Relaxed structures: amorphous SiO2/HfO2 with an oxide layer of 75% Be and 25% Mo

Each slab has the added oxide between SiO2 below and HfO2 above. Learned potentials melted, quenched and relaxed it. DFT then relaxed only its middle, for up to 12 steps.

A slab (Be6Hf24Mo2O108Si24), relaxed in r2SCAN:
164
Lattice="10.5 0 0 0 10.5 0 0 0 29" pbc="T T F"
O 0.076 7.246 5.485
O 2.615 6.814 5.661
O 7.717 6.801 6.015
O 3.907 4.44 6.066
O 1.752 9.341 6.127
O 5.443 2.107 6.152
O 6.523 4.466 6.203
Si 1.427 7.761 6.237
O 3.986 0.092 6.311
O 5.176 6.732 6.304
Si 9.23 7.217 6.415
Si 3.738 6.014 6.494
O 6.92 10.473 6.497
Si 5.208 3.607 6.629
O 9.103 8.836 6.6
Si 5.449 0.635 6.831
Si 6.545 5.991 6.771
Si 2.524 10.424 7.059
O 1.488 1.186 7.285
Si 8.323 10.082 7.268
O 9.348 0.839 7.47
O 10.342 3.313 7.499
O 9.539 5.99 7.459
O 1.266 7.563 7.854
Si 0.108 1.765 7.979
O 3.376 6.123 8.079
O 5.057 3.62 8.245
Si 10.142 4.735 8.279
O 6.45 5.825 8.421
O 5.37 0.556 8.451
O 2.964 9.984 8.578
O 7.96 9.428 8.694
Si 2.001 6.512 8.85
O 1.083 5.178 8.89
Si 5.653 4.68 9.309
Si 4.172 0.146 9.456
O 9.096 4.504 9.494
O 0.1 1.766 9.597
O 5.34 9.46 10.118
Si 7.016 9.525 10.079
O 2.15 7.312 10.232
O 6.584 3.779 10.302
O 4.569 5.315 10.324
O 3.729 1.337 10.385
O 7.297 0.477 10.786
Si 9.426 4.909 11.032
O 9.794 6.477 11.023
O 7.846 8.455 11.068
O 0.05 8.898 11.056
Si 0.098 2.149 11.175
Si 1.587 8.374 11.332
O 10.487 3.748 11.455
Si 9.307 7.934 11.626
O 2.743 9.486 11.647
O 1.489 1.655 11.764
Si 3.07 1.897 11.764
O 3.404 3.449 11.777
Si 4.207 4.853 11.85
Si 6.864 3.921 11.889
O 9.429 1.356 12.002
Si 7.847 1.09 12.14
O 8.18 4.815 12.057
O 7.129 2.473 12.556
O 5.603 4.552 12.649
O 3.426 5.963 12.61
O 1.428 7.581 12.707
Be 2.015 6.188 12.907
O 3.647 1.031 12.998
O 5.006 9.381 13.148
Si 3.451 9.9 13.096
O 9.372 7.762 13.252
O 7.395 0.229 13.501
O 0.907 5.537 13.716
Be 0.296 7.111 13.734
Si 6.261 9.577 14.102
O 7.026 8.23 14.419
O 2.664 9.392 14.362
O 0.998 1.263 14.534
O 2.978 3.848 14.595
Be 1.645 4.747 14.774
O 0.505 7.784 15.193
O 5.925 2.865 15.295
Be 1.556 8.934 15.263
O 5.027 5.566 15.418
Hf 7.329 1.516 15.487
Hf 8.64 8.161 15.521
O 5.98 10.405 15.501
O 9.211 2.227 15.575
Mo 4.471 3.999 15.563
O 9.235 10.152 15.572
Mo 0.04 0.977 15.87
O 9.223 6.319 16.118
O 1.349 5.182 16.188
Be 0.423 6.523 16.179
O 1.227 9.892 16.466
O 7.426 8.671 17.178
O 3.858 3.838 17.252
O 7.195 1.193 17.42
O 0.886 1.639 17.427
O 4.019 9.173 17.553
O 4.175 1.186 17.673
O 0.586 6.811 17.745
Hf 5.778 10.151 17.718
O 3.745 6.458 17.755
Hf 2.509 0.005 17.916
O 8.342 3.583 17.949
Hf 9.187 5.336 17.903
Hf 2.19 5.277 18.085
O 7.304 6.036 18.132
O 0.286 4.306 18.627
Be 6.159 5.309 18.888
O 5.891 3.779 19.134
Hf 7.567 7.831 19.14
Hf 7.518 2.328 19.167
Hf 4.21 2.6 19.166
Hf 3.975 7.744 19.164
O 2.129 9.039 19.217
O 9.262 8.953 19.165
Hf 0.679 2.531 19.308
O 5.858 8.941 19.299
O 2.527 3.69 19.369
Hf 0.417 7.949 19.355
O 2.307 1.195 19.643
O 5.804 1.177 19.665
O 9.357 1.587 19.697
O 9.294 6.431 19.698
O 5.604 6.437 19.779
O 2.221 6.51 19.777
O 0.538 2.422 21.379
O 4.029 2.422 21.379
O 7.535 2.417 21.377
O 0.541 7.669 21.36
O 4.024 7.67 21.361
O 7.534 7.664 21.358
O 0.536 5.14 21.572
O 4.036 5.141 21.572
O 7.536 5.135 21.563
O 0.539 10.394 21.562
O 4.035 10.394 21.562
O 7.536 10.39 21.555
Hf 5.787 6.252 21.846
Hf 9.286 6.251 21.846
Hf 2.286 1.013 21.859
Hf 5.787 1.007 21.854
Hf 9.288 1.007 21.855
Hf 2.286 6.257 21.851
Hf 0.538 8.917 22.947
Hf 4.034 8.919 22.947
Hf 7.537 8.916 22.942
Hf 0.536 3.67 22.966
Hf 4.036 3.671 22.965
Hf 7.536 3.668 22.962
O 2.285 2.375 23.342
O 5.786 2.372 23.332
O 9.286 2.37 23.334
O 2.285 7.625 23.325
O 5.784 7.623 23.312
O 9.287 7.62 23.314
O 2.286 4.819 23.385
O 5.789 4.817 23.384
O 9.283 4.815 23.384
O 2.286 10.067 23.378
O 5.788 10.063 23.373
O 9.285 10.06 23.372

A slab (Be6Hf24Mo2O108Si24), relaxed in r2SCAN:
164
Lattice="10.5 0 0 0 10.5 0 0 0 29" pbc="T T F"
O 3.287 2.171 5.546
O 3.533 9.895 5.491
O 1.272 0.677 5.579
O 3.229 7.18 5.84
O 9.991 2.781 5.933
Si 2.821 0.724 6.093
O 2.45 4.68 6.057
O 5.011 3.895 6.234
O 9.232 0.253 6.282
Si 0.002 1.269 6.34
O 7.404 2.807 6.39
Si 3.462 3.5 6.453
Si 3.416 8.642 6.521
Si 2.376 6.126 6.751
Si 8.826 3.444 6.861
O 0.836 6.633 6.913
O 8.62 5.064 6.96
Si 6.089 3.212 7.238
O 1.993 8.897 7.317
O 7.237 9.408 7.408
O 4.726 8.61 7.454
Si 8.752 9.887 7.582
O 3.221 0.674 7.7
O 6.768 6.92 7.654
Si 0.744 7.982 7.843
O 9.786 8.64 7.755
O 0.48 1.343 7.9
O 5.498 1.942 8.06
O 3.233 3.182 8.053
Si 7.53 5.58 8.076
Si 6.188 8.374 8.072
O 6.457 4.384 8.289
O 3.021 6.167 8.266
O 9.069 2.975 8.403
Si 3.953 1.817 8.601
O 8.807 0.345 8.901
Si 9.789 1.639 8.96
O 1.104 7.543 9.382
O 8.248 5.792 9.516
Si 2.579 6.89 9.676
O 6.134 8.591 9.667
O 3.587 8.108 9.971
O 3.746 1.613 10.152
O 10.358 1.891 10.435
Si 4.915 8.579 10.734
O 2.662 5.988 11.004
Si 8.473 5.428 11.072
O 8.945 3.899 11.306
O 2.036 10.36 11.264
Si 3.446 0.588 11.373
O 1.071 4.106 11.351
O 4.673 10.032 11.376
Si 10.335 3.104 11.505
O 9.605 6.419 11.656
Be 0.927 9.632 11.79
O 5.282 7.558 11.918
O 7.111 5.656 11.954
Si 2.096 5.038 12.184
O 10.411 8.809 12.347
O 7.828 8.121 12.544
Si 6.617 7.037 12.64
O 3.488 1.476 12.704
Si 9.405 7.644 12.716
O 3.265 4.113 12.838
O 0.055 2.431 12.952
O 1.459 5.856 13.438
Si 3.854 2.792 13.528
O 5.476 2.953 13.629
O 8.105 2.156 13.676
Si 9.668 1.854 14.146
O 6.211 6.949 14.222
O 9.491 7.082 14.223
O 9.881 0.287 14.46
O 5.783 0.4 14.521
Mo 6.613 1.926 14.726
O 3.51 6.849 14.662
Si 2.088 6.219 14.928
Be 4.8 7.449 14.877
O 3.346 2.459 15.052
Be 6.735 8.027 15.237
O 3.418 10.317 15.214
O 9.935 2.529 15.582
Be 4.974 10.073 15.718
O 2.084 4.864 15.835
O 5.406 8.58 15.781
O 1.164 7.225 15.864
O 7.792 0.982 16.017
O 6.26 2.864 16.197
Hf 9.636 6.967 16.163
O 7.89 8.036 16.161
O 1.292 0.999 16.251
Mo 2.996 1.109 16.316
O 8.976 5.005 16.384
Hf 9.708 0.311 16.454
Be 9.707 3.594 16.666
O 4.931 0.513 17.083
O 10.286 8.953 17.094
O 3.204 2.851 17.668
O 8.483 2.932 17.733
O 2.677 9.927 17.75
Hf 2.073 4.728 17.774
O 3.122 6.634 17.754
Hf 6.894 1.528 17.921
O 0.381 3.638 17.891
O 7.982 10.131 17.944
Hf 7.595 4.86 17.973
Hf 1.601 8.151 18.036
Hf 7.199 8.183 18.128
O 6.117 6.261 18.227
O 8.684 6.725 18.181
O 10.346 0.994 18.399
O 0.654 6.189 18.493
O 6.16 3.508 18.673
O 5.422 8.582 18.958
Be 9.745 6.141 19.24
Hf 4.382 6.755 19.245
Hf 4.105 10.159 19.17
Hf 9.74 2.74 19.314
Hf 4.352 2.866 19.343
O 5.549 1.141 19.396
Hf 9.537 9.894 19.407
O 8.802 4.737 19.636
O 3.371 4.783 19.612
O 0.515 8.672 19.57
O 3.049 1.318 19.846
O 8.286 1.383 19.828
O 3.078 8.292 19.756
O 8.139 8.469 19.864
O 4.294 3.064 21.424
O 9.547 3.059 21.44
O 4.295 6.566 21.42
O 9.546 6.561 21.441
O 4.293 10.067 21.424
O 9.545 10.057 21.438
O 1.769 3.064 21.622
O 7.02 3.067 21.629
O 1.766 6.564 21.618
O 7.022 6.569 21.629
O 1.766 10.061 21.619
O 7.019 10.07 21.63
Hf 2.886 1.313 21.905
Hf 8.137 1.317 21.925
Hf 2.885 4.816 21.905
Hf 8.137 4.817 21.925
Hf 2.885 8.314 21.902
Hf 8.136 8.319 21.923
Hf 0.306 3.061 23.02
Hf 5.547 3.068 23.012
Hf 0.305 6.562 23.019
Hf 5.547 6.569 23.009
Hf 0.304 10.059 23.018
Hf 5.545 10.069 23.012
O 1.456 1.31 23.437
O 4.255 1.32 23.381
O 6.697 1.32 23.447
O 9.514 1.311 23.393
O 1.452 4.815 23.437
O 4.254 4.821 23.379
O 6.694 4.819 23.442
O 9.509 4.809 23.398
O 1.453 8.309 23.437
O 4.254 8.318 23.377
O 6.694 8.32 23.443
O 9.509 8.317 23.397

A slab (Be6Hf24Mo2O108Si24), relaxed in r2SCAN:
164
Lattice="10.5 0 0 0 10.5 0 0 0 28" pbc="T T F"
O 6.418 1.572 5.116
O 6.151 4.342 5.142
O 4.098 6.416 5.117
O 1.29 6.825 5.161
O 8.534 3.008 5.289
O 9.166 7.465 5.261
O 7.341 9.453 5.423
O 0.769 2.7 5.688
Si 6.956 3.012 5.685
Si 5.498 5.743 5.749
O 6.619 6.899 5.693
O 4.811 10.078 5.681
O 10.021 4.987 5.751
Si 6.309 0.128 5.875
Si 10.364 6.546 5.891
Si 2.75 7.057 5.856
Si 7.791 7.989 5.976
O 2.642 0.963 6.146
Si 9.867 3.431 6.096
O 2.774 8.665 6.087
Si 3.431 10.082 6.51
Si 2.055 2.389 6.644
O 3.116 3.634 6.665
O 2.64 6.227 7.25
O 6.863 2.955 7.319
O 5.06 5.32 7.256
O 6.517 0.387 7.46
O 10.346 6.828 7.502
Si 3.524 4.917 7.609
O 8.091 8.083 7.584
O 9.66 3.035 7.671
O 3.594 10.123 8.116
O 1.585 2.335 8.202
Si 6.589 1.735 8.346
Si 9.029 7.041 8.423
O 10.074 0.351 8.486
Si 0.035 1.972 8.631
O 8.13 5.674 8.597
O 5.032 2.057 8.812
O 3.535 4.401 9.103
O 9.827 8.031 9.501
O 6.144 4.15 9.635
Si 4.182 9.875 9.622
O 7.473 1.547 9.669
Si 4.698 3.404 9.668
Si 9.851 9.672 9.672
O 5.795 9.998 9.818
Si 7.002 5.47 9.914
O 5.914 6.707 10.036
O 3.876 8.338 10.049
O 0.017 2.236 10.236
O 8.369 9.735 10.294
Si 7.107 0.163 10.452
O 3.559 0.327 10.765
O 0.42 10.178 10.796
Si 4.679 7.267 10.947
O 4.14 3.064 11.081
O 3.526 6.104 11.282
Si 0.384 1.189 11.449
O 7.592 5.309 11.424
O 6.946 0.407 12.027
O 1.797 1.519 12.19
Si 3.244 0.788 12.279
O 0.812 4.861 12.365
O 5.15 7.759 12.412
O 9.717 1.251 12.537
Be 4.563 3.135 12.485
Be 6.778 4.879 12.628
O 0.641 8.1 12.621
Mo 2.514 5.401 12.659
O 6.053 3.547 12.993
O 4.406 1.656 13.114
Be 10.031 4.764 13.204
O 3.437 4.08 13.31
O 3.114 9.973 13.259
Si 7.492 10.396 13.443
Be 9.1 2.126 13.531
O 8.656 9.241 13.501
O 9.39 6.186 13.609
Mo 9.922 7.883 13.735
Be 5.47 7.217 13.771
O 6.372 5.944 13.923
O 2.461 6.511 13.94
O 9.537 3.534 14.007
O 7.794 1.356 14.234
O 6.221 9.75 14.16
Hf 5.916 2.322 14.617
Hf 4.338 9.617 14.698
O 4.847 7.694 15.162
O 7.397 3.964 15.28
Si 6.268 5.097 15.298
Be 8.886 3.7 15.392
O 4.98 4.066 15.448
O 0.131 7.988 15.377
O 4.717 0.902 15.513
O 6.13 5.879 16.743
O 9.4 3.314 16.796
O 3.516 9.36 16.895
O 6.308 2.269 16.981
O 8.681 6.033 17.046
O 8.802 9.175 17.12
O 3.633 5.875 17.227
Hf 4.897 7.665 17.247
O 6.018 9.454 17.195
Hf 9.923 7.572 17.296
O 3.657 2.415 17.357
Hf 5.002 0.697 17.51
Hf 4.777 4.095 17.535
O 0.543 5.61 17.569
Si 10.139 4.261 17.872
O 1.261 0.523 18.27
O 1.155 7.852 18.383
Hf 7.657 2.295 18.609
O 0.859 3.484 18.589
Hf 7.484 5.93 18.616
Hf 2.344 9.444 18.598
Hf 7.581 9.438 18.601
Hf 2.241 2.155 18.724
Hf 2.289 6.009 18.65
O 6.335 7.558 18.714
O 6.379 4.155 18.776
O 6.404 0.745 18.974
O 8.854 0.745 19.091
O 8.982 4.258 19.087
O 3.624 7.665 19.056
O 3.702 0.536 19.152
O 3.467 4.234 19.152
O 8.887 7.591 19.158
O 2.472 2.406 20.768
O 7.722 2.406 20.77
O 2.472 5.908 20.768
O 7.722 5.907 20.77
O 2.473 9.406 20.767
O 7.722 9.404 20.769
O 5.001 2.405 20.966
O 10.249 2.403 20.97
O 5.001 5.904 20.965
O 10.25 5.902 20.968
O 5 9.405 20.964
O 10.25 9.403 20.967
Hf 3.888 7.655 21.25
Hf 3.889 0.656 21.252
Hf 9.139 0.651 21.255
Hf 3.889 4.155 21.251
Hf 9.137 4.152 21.256
Hf 9.137 7.652 21.255
Hf 1.225 2.402 22.355
Hf 6.474 2.404 22.355
Hf 1.225 5.902 22.355
Hf 6.475 5.904 22.355
Hf 1.226 9.401 22.354
Hf 6.473 9.404 22.354
O 2.522 0.654 22.724
O 7.771 0.653 22.727
O 2.52 4.154 22.723
O 7.77 4.155 22.729
O 2.522 7.655 22.726
O 7.771 7.655 22.73
O 0.08 0.651 22.78
O 5.329 0.655 22.777
O 0.08 4.153 22.783
O 5.329 4.156 22.779
O 0.081 7.652 22.78
O 5.33 7.655 22.777

A slab (Be6Hf24Mo2O108Si24), relaxed in r2SCAN:
164
Lattice="10.5 0 0 0 10.5 0 0 0 28" pbc="T T F"
O 2.559 4.74 5.046
O 5.259 4.156 5.116
O 4.433 6.752 5.06
O 10.474 4.151 5.383
Si 4.066 5.213 5.494
O 2.59 8.597 5.493
O 5.955 1.586 5.601
O 5.133 9.379 5.556
O 7.864 3.404 5.794
O 10.284 9.016 5.771
Si 4.122 8.143 5.899
Si 6.244 3.152 5.98
Si 1.242 4.993 5.998
O 0.971 6.608 6.029
O 7.634 10.082 6.057
Si 6.064 0.06 6.215
Si 1.165 8.214 6.201
Si 9.262 3.897 6.458
Si 8.955 9.348 6.697
O 3.843 5.244 7.093
O 9.126 5.378 7.1
O 8.441 7.936 7.271
O 5.896 3.523 7.526
O 1.379 4.453 7.55
O 4.256 7.725 7.497
O 5.434 0.229 7.714
O 9.848 2.943 7.673
O 1.408 8.662 7.734
O 6.817 6.023 7.874
O 9.446 10.3 7.911
Si 8.358 6.497 7.95
Si 3.867 6.323 8.287
Si 0.545 3.571 8.647
Si 6.134 4.733 8.588
O 2.483 6.594 9.046
Si 1.734 8.017 9.174
Si 5.916 0.448 9.253
O 1.313 2.302 9.277
O 4.855 5.507 9.272
O 7.528 0.785 9.367
Si 8.997 0.112 9.453
O 8.704 6.663 9.492
O 6.996 4.199 9.856
O 0.156 4.54 9.881
O 2.666 9.069 9.944
O 5.037 1.599 9.974
O 5.735 9.538 9.985
O 0.442 7.762 10.092
O 10.035 0.949 10.375
O 8.948 9.252 10.502
Si 9.405 7.624 10.559
Si 1.215 1.673 10.795
O 2.743 2.182 11.248
Si 4.347 2.249 11.323
O 4.922 3.789 11.412
Si 6.48 4.216 11.408
O 1.402 0.116 11.524
Si 0.365 4.459 11.482
Si 5.424 9.21 11.544
Si 2.588 9.407 11.526
O 5.141 7.654 11.632
O 0.33 2.777 11.852
O 4.013 9.966 11.944
O 1.575 5.295 12.049
O 9.171 7.046 12.005
O 7.407 3.016 12.151
O 9.361 4.563 12.162
O 6.779 5.578 12.22
O 2.082 8.204 12.447
O 6.612 9.928 12.436
Hf 9.947 10.213 12.487
O 4.947 1.619 12.663
Si 9.037 2.973 12.733
Be 8.325 5.878 12.698
O 8.841 1.28 12.803
Be 5.701 6.847 12.786
Hf 2.471 6.461 13.439
Hf 6.652 1.415 13.524
O 8.992 9.012 13.666
Be 7.311 9.136 13.656
O 6.629 7.758 13.757
O 0.762 0.015 14.003
O 4.556 6.377 13.998
O 9.107 3.23 14.29
O 8.289 5.829 14.367
O 0.833 6.723 14.463
O 2.551 4.592 14.577
O 6.228 2.744 14.802
O 7.093 10.349 14.901
Hf 9.524 7.345 15.014
O 2.761 8.855 15.284
Hf 6.139 6.711 15.368
Mo 1.388 9.846 15.565
Hf 8.602 4.301 15.929
O 7.787 8.158 16.071
O 0.041 8.823 16.064
O 0.244 3.847 16.157
Mo 1.901 4.404 16.193
Be 6.374 2.499 16.272
Si 7.569 9.754 16.375
O 1.784 0.738 16.626
O 6.788 5.263 16.629
O 7.877 2.546 16.664
O 9.459 6.131 16.683
O 5.103 7.413 16.947
O 2.8 3.174 17.031
O 8.71 0.09 17.145
O 2.085 5.994 17.058
O 5.278 2.014 17.221
O 6.25 9.767 17.371
Be 4.938 8.871 17.459
Be 4.159 2.928 17.923
Hf 8.938 1.799 18.238
O 9.092 3.939 18.247
O 1.502 9.108 18.233
O 3.998 9.779 18.285
O 4.676 4.276 18.391
Hf 5.478 5.939 18.53
Hf 2.017 7.295 18.58
Hf 2.071 0.443 18.661
Hf 5.459 0.681 18.67
Hf 9.063 5.827 18.662
O 0.359 1.504 19.035
O 3.705 1.736 19.131
O 7.314 6.658 19.132
O 7.257 1.555 19.206
O 0.229 6.791 19.203
O 3.87 7.005 19.213
O 2.043 0.371 20.823
O 5.542 0.372 20.823
O 9.045 0.372 20.824
O 2.042 5.622 20.822
O 5.543 5.623 20.822
O 9.044 5.622 20.821
O 2.043 2.897 21.015
O 5.543 2.898 21.018
O 9.04 2.898 21.015
O 2.042 8.149 21.014
O 5.543 8.149 21.017
O 9.042 8.148 21.015
Hf 0.291 1.782 21.305
Hf 3.792 1.782 21.306
Hf 7.291 1.783 21.307
Hf 0.291 7.033 21.304
Hf 3.792 7.034 21.304
Hf 7.292 7.034 21.305
Hf 2.043 4.368 22.405
Hf 5.543 4.369 22.405
Hf 9.042 4.369 22.405
Hf 2.043 9.618 22.406
Hf 5.543 9.619 22.407
Hf 9.044 9.618 22.407
O 0.293 0.413 22.781
O 3.792 0.412 22.782
O 7.292 0.411 22.78
O 0.292 3.221 22.828
O 3.792 3.222 22.831
O 7.292 3.221 22.834
O 0.291 5.663 22.778
O 3.791 5.663 22.778
O 7.294 5.662 22.778
O 0.293 8.47 22.83
O 3.791 8.471 22.83
O 7.293 8.47 22.832

A slab (Be6Hf24Mo2O108Si24), relaxed in r2SCAN:
164
Lattice="10.5 0 0 0 10.5 0 0 0 28" pbc="T T F"
O 8.712 0.802 5.063
O 3.571 0.845 5.23
O 0.924 1.578 5.178
O 3.072 6.178 5.219
O 9.361 3.34 5.305
O 2.744 3.464 5.319
O 8.337 8.736 5.504
O 6.132 10.405 5.461
Si 9.87 1.815 5.643
O 0.664 5.128 5.626
Si 2.43 1.911 5.747
O 8.807 6.131 5.714
O 4.128 8.732 5.689
Si 7.721 10.218 5.806
Si 2.249 4.91 5.867
Si 9.651 4.77 6.049
Si 4.583 10.281 5.988
Si 3.612 7.319 6.275
Si 8.448 7.494 6.545
O 9.931 1.533 7.246
O 4.711 6.505 7.153
O 7.008 7.413 7.239
O 2.352 7.602 7.285
O 2.51 1.845 7.374
O 7.852 10.403 7.419
O 2.392 4.998 7.492
O 4.439 0.126 7.591
O 9.295 4.494 7.621
O 9.434 7.773 7.823
O 7.606 2.42 7.915
O 6.715 4.896 8.003
Si 6.062 6.389 8.014
Si 8.604 1.15 8.1
Si 2.115 6.365 8.324
Si 3.667 1.329 8.393
Si 7.96 3.932 8.374
O 4.771 2.489 8.769
O 0.665 6.394 8.934
Si 9.973 7.408 9.302
O 9.229 0.757 9.537
O 5.717 6.949 9.492
O 3.105 6.436 9.579
O 3.036 0.734 9.781
O 8.333 4.012 9.922
O 10.345 8.687 10.132
O 5.025 4.66 10.225
Si 4.38 3.2 10.252
O 2.735 3.5 10.336
Si 4.506 6.196 10.291
O 9.006 6.481 10.274
O 0.32 4.6 10.789
Si 9.236 4.995 10.832
Si 9.736 1.16 10.992
O 0.668 2.046 11.133
Si 1.399 3.51 11.189
Be 0.589 9.34 11.217
Si 3.125 10.486 11.228
O 4.665 9.874 11.292
O 2.079 9.328 11.448
O 8.578 2.099 11.532
O 4.795 2.414 11.577
O 4.388 6.655 11.802
O 7.478 10.304 11.777
O 10.325 0.027 12.028
O 6.751 7.691 12.119
Mo 6.168 9.361 12.208
O 8.771 4.633 12.358
O 2.904 1.006 12.554
Be 5.623 6.726 12.576
Si 8.581 3.07 12.812
Be 4.162 2.019 12.898
O 1.719 3.559 12.858
O 1.353 6.183 13.277
O 7.114 2.861 13.421
Hf 0.953 1.371 13.47
O 9.852 2.484 13.648
O 5.713 9.566 13.941
Si 1.612 4.802 13.989
O 5.505 6.401 14.053
Be 1.462 7.382 14.176
O 4.494 2.311 14.403
O 3.094 4.886 14.739
O 3.01 7.469 14.817
O 0.311 8.081 14.786
O 0.041 0.142 14.886
O 0.492 4.453 15.099
Hf 6.469 2.861 15.198
O 1.903 1.811 15.307
Mo 4.253 6.316 15.275
O 8.303 9.063 15.281
Si 9.915 9.189 15.444
Be 3.42 2.278 15.531
O 8.333 3.68 15.658
O 5.589 4.596 15.751
Hf 6.419 9.349 15.846
O 6.376 0.92 15.982
Si 9.77 4.234 16.145
O 5.402 7.585 16.35
Hf 0.381 1.061 16.758
O 9.519 5.643 16.928
O 8.83 0.99 17.116
O 4.021 2.571 17.084
O 10.248 9.491 17.054
O 10.305 3.009 17.175
O 3.849 5.811 17.164
O 4.605 9.975 17.234
Hf 5.572 4.707 17.705
O 6.703 3.048 17.792
O 7.05 8.856 17.816
Hf 5.633 1.175 17.869
Be 5.858 7.712 17.996
O 1.931 0.872 18.121
O 6.719 6.234 18.266
O 2.045 7.972 18.469
Hf 8.613 2.432 18.601
Hf 8.709 6.174 18.636
Hf 3.228 9.567 18.647
Hf 8.692 9.817 18.566
O 1.828 4.431 18.707
Hf 2.812 2.714 18.757
Hf 2.789 6.184 18.806
O 7.205 0.831 19.024
O 4.583 7.886 19.102
O 4.351 4.289 19.237
O 9.244 4.348 19.242
O 9.47 7.926 19.188
O 9.875 0.932 19.283
O 4.221 0.978 19.29
O 3.195 2.629 20.842
O 8.449 2.647 20.841
O 3.2 6.118 20.848
O 8.452 6.147 20.84
O 8.447 9.636 20.849
O 3.194 9.642 20.851
O 0.472 2.64 21.043
O 5.724 2.638 21.029
O 0.479 6.141 21.04
O 5.725 6.135 21.031
O 5.719 9.639 21.045
O 0.473 9.638 21.056
Hf 4.603 0.89 21.332
Hf 9.86 0.89 21.334
Hf 4.604 4.385 21.326
Hf 9.86 4.393 21.327
Hf 4.611 7.884 21.329
Hf 9.86 7.888 21.339
Hf 1.944 2.636 22.431
Hf 7.188 2.642 22.422
Hf 1.943 6.132 22.433
Hf 7.193 6.138 22.422
Hf 1.944 9.636 22.439
Hf 7.191 9.64 22.43
O 3.234 0.889 22.808
O 8.48 0.896 22.796
O 3.233 4.376 22.802
O 8.48 4.397 22.793
O 3.235 7.88 22.796
O 8.483 7.889 22.805
O 0.793 0.891 22.864
O 6.041 0.895 22.855
O 0.79 4.391 22.86
O 6.039 4.389 22.851
O 0.795 7.882 22.869
O 6.044 7.886 22.853

A slab (Be6Hf24Mo2O108Si24), relaxed in r2SCAN:
164
Lattice="10.5 0 0 0 10.5 0 0 0 29" pbc="T T F"
O 4.519 5.859 5.482
O 6.736 7.377 5.621
O 4.384 8.617 5.583
O 4.951 3.143 5.816
O 5.227 0.574 6.018
O 8.844 5.83 5.959
Si 5.155 7.275 6.005
O 8.979 3.137 6.158
O 2.621 10.382 6.271
O 0.638 4.596 6.415
Si 4.517 4.554 6.473
Si 4.161 9.939 6.49
Si 8.043 7.101 6.556
O 9.036 8.365 6.618
O 8.569 0.456 6.664
O 1.422 2.11 6.726
Si 9.541 4.578 6.675
Si 5.426 1.963 6.833
Si 8.461 1.982 7.18
O 3.075 4.313 7.166
Si 1.598 0.597 7.306
Si 1.624 3.633 7.28
O 6.899 2.22 7.399
Si 9.264 9.726 7.454
O 0.322 10.137 7.499
O 5.689 4.797 7.58
O 5.017 7.252 7.631
O 7.51 6.721 8.053
O 4.37 9.854 8.13
O 4.508 1.939 8.187
O 9.303 4.631 8.308
Si 6.006 6.187 8.352
O 9.339 2.092 8.561
O 2.257 0.732 8.785
O 1.1 3.578 8.833
O 8.564 9.489 8.921
Si 3.866 0.668 8.971
Si 10.008 3.449 9.193
O 5.629 6.026 9.873
O 4.164 0.973 10.522
Si 8.927 9.394 10.51
O 10.229 10.373 10.672
O 9.964 3.383 10.789
O 9.411 7.951 11.145
Si 6.281 6.063 11.331
O 7.637 5.234 11.403
O 7.601 9.879 11.396
O 6.48 7.616 11.679
O 2.224 10.442 11.932
Si 0.607 0.016 12.038
Si 3.779 0.425 12.005
Be 7.605 3.921 11.993
O 4.886 9.73 12.104
Si 6.385 9.126 12.188
Si 9.785 2.792 12.282
O 5.27 5.234 12.285
O 8.19 2.695 12.49
O 0.145 1.462 12.621
Si 10.065 7.77 12.654
O 0.941 6.87 12.756
O 0.112 9.302 12.978
O 3.923 1.447 13.266
O 10.326 3.915 13.33
O 4.829 7.233 13.642
Si 4.67 5.425 13.786
O 9.051 7.204 13.753
O 3.052 5.698 13.864
O 6.554 9.111 13.853
Si 1.805 6.682 14.121
O 4.696 3.81 14.217
O 2.138 3.113 14.278
Si 3.676 2.579 14.444
Si 0.799 3.89 14.611
O 8.808 9.402 14.817
O 2.084 8.032 14.908
Mo 5.836 7.834 14.975
O 8.673 1.576 15.128
O 0.911 5.508 15.075
O 5.8 5.762 15.085
Be 8.951 7.769 15.19
O 0.766 10.472 15.516
Mo 9.507 0.135 15.731
Be 8.882 3.015 15.667
O 10.463 3.228 15.846
Be 1.812 9.26 15.763
O 4.563 8.522 15.915
O 3.868 2.15 15.971
Be 6.264 4.576 16.041
O 7.442 7.701 16.023
O 7.624 3.776 16.106
O 10.224 7.526 16.192
Be 10.467 6.002 16.279
O 2.157 9.366 17.33
O 5.541 4.249 17.431
O 9.041 10.019 17.393
O 9.982 5.152 17.467
O 2.201 4.212 17.675
O 5.57 6.945 17.816
O 1.978 1.729 17.855
O 5.663 1.717 17.909
O 9.107 2.126 17.851
Hf 3.805 2.856 17.867
O 2.189 6.931 17.852
O 5.615 9.47 17.918
Hf 7.21 2.969 18.009
Hf 0.476 3.173 18.039
Hf 3.881 8.254 18.041
Hf 0.495 8.118 18.051
Hf 7.227 8.218 18.171
O 9.083 7.496 18.396
O 7.5 4.536 19.196
Hf 2.063 0.379 19.306
Hf 9.118 0.541 19.324
Hf 2.215 5.519 19.318
Hf 5.59 5.578 19.274
Hf 9.237 5.724 19.319
O 0.33 9.74 19.289
Hf 5.602 0.339 19.362
O 3.958 4.378 19.459
O 3.712 9.668 19.472
O 7.498 9.764 19.506
O 0.401 4.403 19.638
O 3.835 1.686 19.704
O 3.906 6.952 19.749
O 0.34 1.742 19.789
O 7.386 1.771 19.791
O 0.522 6.947 19.774
O 7.188 6.962 19.809
O 2.128 5.826 21.429
O 5.621 5.821 21.433
O 9.12 5.823 21.43
O 2.131 0.57 21.454
O 5.624 0.568 21.455
O 9.118 0.568 21.456
O 2.128 3.096 21.639
O 5.623 3.094 21.649
O 9.124 3.094 21.645
O 2.13 8.353 21.627
O 5.633 8.351 21.63
O 9.128 8.351 21.628
Hf 0.376 1.982 21.936
Hf 3.875 1.979 21.941
Hf 7.373 1.98 21.942
Hf 0.379 7.236 21.907
Hf 3.88 7.234 21.909
Hf 7.378 7.233 21.912
Hf 2.127 4.574 23.018
Hf 5.624 4.574 23.025
Hf 9.125 4.574 23.02
Hf 2.131 9.812 23.031
Hf 5.631 9.812 23.034
Hf 9.128 9.812 23.033
O 0.378 0.608 23.406
O 3.877 0.606 23.416
O 7.373 0.608 23.417
O 0.375 5.866 23.379
O 3.873 5.866 23.386
O 7.373 5.867 23.388
O 0.38 8.664 23.445
O 3.881 8.662 23.445
O 0.378 3.427 23.454
O 3.872 3.424 23.461
O 7.376 3.427 23.46
O 7.382 8.663 23.451
